Relaxed structures from a DFT study of Sc on Ni's site in Ni (Fm-3m)

They can include metastable forms and reference structures, such as a clean host or a free molecule. Learned potentials proposed many of the starting structures, and made any amorphous part.

A periodic cell (Ni107Sc, net moment 67.8 μB), relaxed in RPBE:
108
Lattice="0 -10.6589 0 -10.6589 0 0 0 0 -10.6589" pbc="T T T"
Ni -7.122 -8.882 -8.882
Ni -3.537 -8.882 -8.882
Sc 0 -8.882 -8.882
Ni -8.832 -7.055 -8.882
Ni -5.329 -7.107 -8.882
Ni -1.827 -7.055 -8.882
Ni -7.078 -5.302 -8.882
Ni -3.581 -5.302 -8.882
Ni 0 -5.345 -8.882
Ni -8.883 -3.553 -8.882
Ni -5.329 -3.553 -8.882
Ni -1.776 -3.553 -8.882
Ni -7.078 -1.804 -8.882
Ni -3.581 -1.804 -8.882
Ni 0 -1.761 -8.882
Ni -8.832 -0.051 -8.882
Ni -1.827 -0.051 -8.882
Ni -5.329 0.001 -8.882
Ni -8.832 -8.882 -7.055
Ni -5.329 -8.882 -7.107
Ni -1.827 -8.882 -7.055
Ni -7.096 -7.1 -7.1
Ni -3.563 -7.1 -7.1
Ni 0 -7.055 -7.055
Ni -8.876 -5.32 -7.1
Ni -5.329 -5.327 -7.099
Ni -1.783 -5.32 -7.1
Ni -7.104 -3.553 -7.099
Ni -3.555 -3.553 -7.099
Ni 0 -3.553 -7.107
Ni -8.876 -1.786 -7.1
Ni -5.329 -1.778 -7.099
Ni -1.783 -1.786 -7.1
Ni 0 -0.051 -7.055
Ni -7.096 -0.006 -7.1
Ni -3.563 -0.006 -7.1
Ni -7.078 -8.882 -5.302
Ni -3.581 -8.882 -5.302
Ni 0 -8.882 -5.345
Ni -8.876 -7.1 -5.32
Ni -5.329 -7.099 -5.327
Ni -1.783 -7.1 -5.32
Ni -7.104 -5.327 -5.327
Ni -3.555 -5.327 -5.327
Ni 0 -5.302 -5.302
Ni -8.875 -3.553 -5.327
Ni -5.329 -3.553 -5.326
Ni -1.784 -3.553 -5.327
Ni -7.104 -1.779 -5.327
Ni -3.555 -1.779 -5.327
Ni 0 -1.804 -5.302
Ni -8.876 -0.006 -5.32
Ni -5.329 -0.007 -5.327
Ni -1.783 -0.006 -5.32
Ni -8.883 -8.882 -3.553
Ni -5.329 -8.882 -3.553
Ni -1.776 -8.882 -3.553
Ni -7.104 -7.099 -3.553
Ni -3.555 -7.099 -3.553
Ni 0 -7.107 -3.553
Ni -8.875 -5.327 -3.553
Ni -5.329 -5.326 -3.553
Ni -1.784 -5.327 -3.553
Ni -7.103 -3.553 -3.553
Ni -3.556 -3.553 -3.553
Ni 0 -3.553 -3.553
Ni -8.875 -1.778 -3.553
Ni -5.329 -1.78 -3.553
Ni -1.784 -1.778 -3.553
Ni -7.104 -0.007 -3.553
Ni -3.555 -0.007 -3.553
Ni 0 0.001 -3.553
Ni -7.078 -8.882 -1.804
Ni -3.581 -8.882 -1.804
Ni 0 -8.882 -1.761
Ni -8.876 -7.1 -1.786
Ni -5.329 -7.099 -1.778
Ni -1.783 -7.1 -1.786
Ni -7.104 -5.327 -1.779
Ni -3.555 -5.327 -1.779
Ni 0 -5.302 -1.804
Ni -8.875 -3.553 -1.778
Ni -5.329 -3.553 -1.78
Ni -1.784 -3.553 -1.778
Ni -7.104 -1.779 -1.779
Ni -3.555 -1.779 -1.779
Ni 0 -1.804 -1.804
Ni -8.876 -0.006 -1.786
Ni -5.329 -0.007 -1.778
Ni -1.783 -0.006 -1.786
Ni -8.832 -8.882 -0.051
Ni -1.827 -8.882 -0.051
Ni 0 -7.055 -0.051
Ni 0 -0.051 -0.051
Ni -5.329 -8.882 0.001
Ni -7.096 -7.1 -0.006
Ni -3.563 -7.1 -0.006
Ni -8.876 -5.32 -0.006
Ni -5.329 -5.327 -0.007
Ni -1.783 -5.32 -0.006
Ni -7.104 -3.553 -0.007
Ni -3.555 -3.553 -0.007
Ni 0 -3.553 0.001
Ni -8.876 -1.786 -0.006
Ni -5.329 -1.778 -0.007
Ni -1.783 -1.786 -0.006
Ni -7.096 -0.006 -0.006
Ni -3.563 -0.006 -0.006

A periodic cell (Ni107Sc, net moment 64.2 μB), relaxed in PBEsol:
108
Lattice="0 -10.388 0 -10.388 0 0 0 0 -10.388" pbc="T T T"
Ni -6.939 -8.657 -8.657
Ni -3.449 -8.657 -8.657
Sc 0 -8.657 -8.657
Ni -8.609 -6.878 -8.657
Ni -5.194 -6.926 -8.657
Ni -1.779 -6.878 -8.657
Ni -6.9 -5.169 -8.657
Ni -3.488 -5.169 -8.657
Ni 0 -5.207 -8.657
Ni -8.657 -3.463 -8.657
Ni -5.194 -3.463 -8.657
Ni -1.731 -3.463 -8.657
Ni -6.9 -1.756 -8.657
Ni -3.488 -1.756 -8.657
Ni 0 -1.718 -8.657
Ni -8.609 -0.047 -8.657
Ni -5.194 0.001 -8.657
Ni -1.779 -0.047 -8.657
Ni -8.609 -8.657 -6.878
Ni -5.194 -8.657 -6.926
Ni -1.779 -8.657 -6.878
Ni -6.916 -6.919 -6.919
Ni -3.472 -6.919 -6.919
Ni 0 -6.878 -6.878
Ni -8.65 -5.184 -6.919
Ni -5.194 -5.192 -6.919
Ni -1.738 -5.184 -6.919
Ni -6.923 -3.463 -6.919
Ni -3.465 -3.463 -6.919
Ni 0 -3.463 -6.926
Ni -8.65 -1.741 -6.919
Ni -5.194 -1.734 -6.919
Ni -1.738 -1.741 -6.919
Ni -6.916 -0.006 -6.919
Ni -3.472 -0.006 -6.919
Ni 0 -0.047 -6.878
Ni -6.9 -8.657 -5.169
Ni -3.488 -8.657 -5.169
Ni 0 -8.657 -5.207
Ni -8.65 -6.919 -5.184
Ni -5.194 -6.919 -5.192
Ni -1.738 -6.919 -5.184
Ni -6.923 -5.191 -5.191
Ni -3.465 -5.191 -5.191
Ni 0 -5.169 -5.169
Ni -8.65 -3.463 -5.192
Ni -5.194 -3.463 -5.191
Ni -1.738 -3.463 -5.192
Ni 0 -1.756 -5.169
Ni -6.923 -1.734 -5.191
Ni -3.465 -1.734 -5.191
Ni -8.65 -0.006 -5.184
Ni -5.194 -0.007 -5.192
Ni -1.738 -0.006 -5.184
Ni -8.657 -8.657 -3.463
Ni -5.194 -8.657 -3.463
Ni -1.731 -8.657 -3.463
Ni -6.923 -6.919 -3.463
Ni -3.465 -6.919 -3.463
Ni 0 -6.926 -3.463
Ni -8.65 -5.192 -3.463
Ni -5.194 -5.191 -3.463
Ni -1.738 -5.192 -3.463
Ni -6.922 -3.463 -3.463
Ni -3.466 -3.463 -3.463
Ni 0 -3.463 -3.463
Ni -8.65 -1.734 -3.463
Ni -5.194 -1.734 -3.463
Ni -1.738 -1.734 -3.463
Ni -6.923 -0.007 -3.463
Ni -3.465 -0.007 -3.463
Ni 0 0.001 -3.463
Ni -6.9 -8.657 -1.756
Ni -3.488 -8.657 -1.756
Ni 0 -5.169 -1.756
Ni 0 -1.756 -1.756
Ni 0 -8.657 -1.718
Ni -8.65 -6.919 -1.741
Ni -5.194 -6.919 -1.734
Ni -1.738 -6.919 -1.741
Ni -6.923 -5.191 -1.734
Ni -3.465 -5.191 -1.734
Ni -8.65 -3.463 -1.734
Ni -5.194 -3.463 -1.734
Ni -1.738 -3.463 -1.734
Ni -6.923 -1.734 -1.734
Ni -3.465 -1.734 -1.734
Ni -8.65 -0.006 -1.741
Ni -5.194 -0.007 -1.734
Ni -1.738 -0.006 -1.741
Ni -8.609 -8.657 -0.047
Ni -5.194 -8.657 0.001
Ni -1.779 -8.657 -0.047
Ni -6.916 -6.919 -0.006
Ni -3.472 -6.919 -0.006
Ni 0 -6.878 -0.047
Ni -8.65 -5.184 -0.006
Ni -5.194 -5.192 -0.007
Ni -1.738 -5.184 -0.006
Ni -6.923 -3.463 -0.007
Ni -3.465 -3.463 -0.007
Ni 0 -3.463 0.001
Ni -8.65 -1.741 -0.006
Ni -5.194 -1.734 -0.007
Ni -1.738 -1.741 -0.006
Ni -6.916 -0.006 -0.006
Ni -3.472 -0.006 -0.006
Ni 0 -0.047 -0.047
